Relaxed crystal structures

PtAs2 (Pa-3), relaxed in r2SCAN+rVV10:
{"group": "Pa-3", "cell": {"a": 5.99}, "sites": [["Pt", "4a", 0, 0, 0], ["As", "8c", 0.3838, 0.3838, 0.3838]]}

UPtSn (F-43m), relaxed in r2SCAN+rVV10:
{"group": "F-43m", "cell": {"a": 6.636}, "sites": [["U", "4a", 0, 0, 0], ["Sn", "4b", 0.5, 0.5, 0.5], ["Pt", "4c", 0.25, 0.25, 0.25]]}

PtGeTe (P213), relaxed in r2SCAN+rVV10:
{"group": "P2_13", "cell": {"a": 6.271}, "sites": [["Pt", "4a", 0.9856, 0.9856, 0.9856], ["Ge", "4a", 0.3784, 0.3784, 0.3784], ["Te", "4a", 0.6233, 0.6233, 0.6233]]}

PtAs2 (Pbca), relaxed in r2SCAN+rVV10:
{"group": "Pbca", "cell": {"a": 6, "b": 6.059, "c": 12.033}, "sites": [["Pt", "8c", -0.0005, 0.1809, 0.1285], ["As", "8c", 0.3785, 0.3059, 0.0706], ["As", "8c", 0.116, 0.0667, 0.32]]}

PtThTe (P4/nmm), relaxed in r2SCAN+rVV10:
{"group": "P4/nmm", "origin": 2, "cell": {"a": 4.17, "c": 8.996}, "sites": [["Pt", "2a", 0.75, 0.25, 0], ["Th", "2c", 0.25, 0.25, 0.2302], ["Te", "2c", 0.25, 0.25, 0.6247]]}
